Relaxed structures from a DFT study of these cases:
- solid Mn(C14H23)2 (C14H23 has SMILES CC(C)c1cc(C(C)C)c(C(C)C)[cH-]1); molecular crystal, 1 formula unit per primitive cell
- gaseous Mn(C14H23)2 (C14H23 has SMILES CC(C)c1cc(C(C)C)c(C(C)C)[cH-]1); 1 formula unit per primitive cell

They can include metastable forms, forms that only their symmetry keeps from distorting, and reference structures, such as a clean host or a free molecule. Many lattices were held, and may come from another functional.

The crystal (Mn(C14H23)2, net moment 1 μB), relaxed in rev-vdW-DF2 with the lattice free:
{"group": "P-1", "cell": {"a": 8.919, "b": 8.921, "c": 9.027, "alpha": 76.16, "beta": 75.43, "gamma": 60.68}, "sites": [["C", "2i", 0.0237, 0.8212, 0.7754], ["C", "2i", 0.1323, 0.582, 0.1853], ["C", "2i", 0.189, 0.9948, 0.676], ["C", "2i", 0.2006, 0.8138, 0.6976], ["C", "2i", 0.226, 0.6185, 0.5064], ["C", "2i", 0.2648, 0.7399, 0.5461], ["C", "2i", 0.2834, 0.3079, 0.3604], ["C", "2i", 0.2954, 0.4691, 0.2633], ["C", "2i", 0.3188, 0.5749, 0.3553], ["C", "2i", 0.3195, 0.2931, 0.8561], ["C", "2i", 0.3838, 0.7711, 0.4197], ["C", "2i", 0.4035, 0.8371, 0.0344], ["C", "2i", 0.4187, 0.6712, 0.3007], ["C", "2i", 0.4788, 0.3151, 0.8585], ["H", "2i", 0.0145, 0.6246, 0.2736], ["H", "2i", 0.0187, 0.1261, 0.1143], ["H", "2i", 0.0285, 0.692, 0.8007], ["H", "2i", 0.0763, 0.0929, 0.299], ["H", "2i", 0.0935, 0.0872, 0.5994], ["H", "2i", 0.1188, 0.5094, 0.1105], ["H", "2i", 0.1356, 0.6995, 0.1141], ["H", "2i", 0.1383, 0.568, 0.5784], ["H", "2i", 0.1461, 0.0436, 0.7881], ["H", "2i", 0.1711, 0.3441, 0.4547], ["H", "2i", 0.2292, 0.4041, 0.786], ["H", "2i", 0.2491, 0.2808, 0.974], ["H", "2i", 0.2655, 0.235, 0.2891], ["H", "2i", 0.2896, 0.8235, 0.0263], ["H", "2i", 0.2959, 0.7269, 0.7769], ["H", "2i", 0.3152, 0.9947, 0.626], ["H", "2i", 0.3548, 0.9601, 0.0792], ["H", "2i", 0.3582, 0.1747, 0.8074], ["H", "2i", 0.4013, 0.2211, 0.4129], ["H", "2i", 0.4102, 0.4253, 0.1714], ["H", "2i", 0.432, 0.4367, 0.9064], ["H", "2i", 0.4388, 0.8583, 0.4132], ["H", "2i", 0.4754, 0.847, 0.9167], ["Mn", "1h", 0.5, 0.5, 0.5]]}

A free molecule (28 C, 46 H and 1 Mn atoms, net moment 1 μB), relaxed in rev-vdW-DF2:
75
pbc="F F F"
H 1.967 4.434 0.852
H 2.251 3.868 -0.811
H 3.616 3.992 0.328
H 3.879 2.345 2.213
H 2.666 1.076 2.505
H 2.269 2.781 2.832
H -1.967 -4.434 -0.852
H -2.251 -3.868 0.811
H -3.616 -3.992 -0.328
H -3.879 -2.345 -2.213
H -2.666 -1.076 -2.505
H -2.269 -2.781 -2.832
H -2.262 2.434 3.354
H -3.988 2.093 3.059
H -3.064 3.12 1.926
H -2.316 -1.157 2.171
H -1.653 -0.088 3.427
H -3.41 -0.337 3.318
H -2.593 3.86 -1.287
H -3.677 2.991 -0.175
H -4.045 3.034 -1.916
H -2.764 1.582 -3.547
H -1.341 2.549 -3.106
H -1.257 0.772 -3.03
H 2.262 -2.434 -3.354
H 3.988 -2.093 -3.059
H 3.064 -3.12 -1.926
H 2.316 1.157 -2.171
H 1.653 0.088 -3.427
H 3.41 0.337 -3.318
H 2.593 -3.86 1.287
H 3.677 -2.991 0.175
H 4.045 -3.034 1.916
H 2.764 -1.582 3.547
H 1.341 -2.549 3.106
H 1.257 -0.772 3.03
H 2.901 1.615 0.057
H -2.901 -1.615 -0.057
H -3.415 0.754 1.048
H -3.062 0.822 -1.229
H 3.415 -0.754 -1.048
H 3.062 -0.822 1.229
H 0.225 1.27 2.598
H 0.499 2.323 -1.622
H -0.225 -1.27 -2.598
H -0.499 -2.323 1.622
C 2.55 3.728 0.238
C 2.806 2.105 2.147
C -2.55 -3.728 -0.238
C -2.806 -2.105 -2.147
C -3.01 2.23 2.57
C -2.49 -0.224 2.723
C -3.229 2.966 -1.178
C -1.91 1.639 -2.853
C 3.01 -2.23 -2.57
C 2.49 0.224 -2.723
C 3.229 -2.966 1.178
C 1.91 -1.639 2.853
C 2.308 2.284 0.711
C -2.308 -2.284 -0.711
C -2.608 0.974 1.773
C -2.397 1.69 -1.401
C 2.608 -0.974 -1.773
C 2.397 -1.69 1.401
C -0.043 1.453 1.558
C 0.1 2.008 -0.659
C 0.043 -1.453 -1.558
C -0.1 -2.008 0.659
C 0.848 1.925 0.553
C -0.848 -1.925 -0.553
C -1.347 1.253 0.989
C -1.257 1.607 -0.413
C 1.347 -1.253 -0.989
C 1.257 -1.607 0.413
Mn 0 0 0

A free molecule (28 C, 46 H and 1 Mn atoms, net moment 1 μB), relaxed in rev-vdW-DF2:
75
pbc="F F F"
H -4.309 2.382 0.276
H -3.43 2.772 -1.221
H -3.626 4.015 0.042
H -2.316 3.886 2.191
H -1.244 2.507 2.535
H -3.011 2.283 2.527
H 3.217 -3.056 0.987
H 1.457 -3.307 1.097
H 2.45 -4.388 0.091
H 3.509 -3.573 -2.046
H 3.204 -1.922 -2.643
H 4.253 -2.172 -1.228
H -3.562 -2.707 1.766
H -2.77 -4.305 1.711
H -3.228 -3.483 0.2
H 0.064 -2.023 2.641
H -1.596 -2.036 3.285
H -0.743 -3.571 3.023
H -3.55 -1.256 -2.889
H -3.824 -2.413 -1.57
H -3.28 -2.997 -3.168
H 0.208 -1.596 -2.984
H -1.003 -2.378 -4.035
H -1.155 -0.654 -3.628
H 3.236 2.437 -2.474
H 2.979 4.127 -1.966
H 3.684 2.942 -0.832
H -0.501 2.693 -1.999
H 0.759 2.14 -3.126
H 0.605 3.872 -2.754
H 3.049 3.261 3.035
H 3.802 1.806 2.327
H 3.315 3.158 1.278
H 1.163 1.996 4.136
H 2.001 0.513 3.635
H 0.28 0.73 3.235
H -1.318 3.063 0.082
H 1.243 -2.783 -1.355
H -0.779 -3.261 0.583
H -1.339 -2.978 -1.617
H 1.223 3.413 -0.36
H 0.919 2.736 1.803
H -1.711 0.118 2.298
H -1.916 0.944 -1.976
H 1.661 0.017 -2.389
H 1.953 -1.026 1.831
C -3.452 2.941 -0.134
C -2.176 2.806 2.033
C 2.319 -3.345 0.416
C 3.343 -2.529 -1.736
C -2.835 -3.324 1.213
C -0.895 -2.56 2.614
C -3.176 -2.186 -2.429
C -0.861 -1.639 -3.231
C 2.938 3.079 -1.629
C 0.535 2.861 -2.322
C 3.033 2.58 2.169
C 1.244 1.253 3.328
C -2.145 2.485 0.537
C 2.13 -2.429 -0.795
C -1.459 -2.633 1.19
C -1.705 -2.008 -2.005
C 1.52 2.704 -1.157
C 1.647 1.929 2.012
C -1.721 -0.021 1.218
C -1.83 0.414 -1.027
C 1.694 0.099 -1.303
C 1.846 -0.449 0.915
C -1.904 1.019 0.262
C 1.896 -0.988 -0.403
C -1.544 -1.275 0.536
C -1.618 -0.999 -0.885
C 1.534 1.317 -0.561
C 1.624 0.971 0.844
Mn -0.002 0.006 -0.027
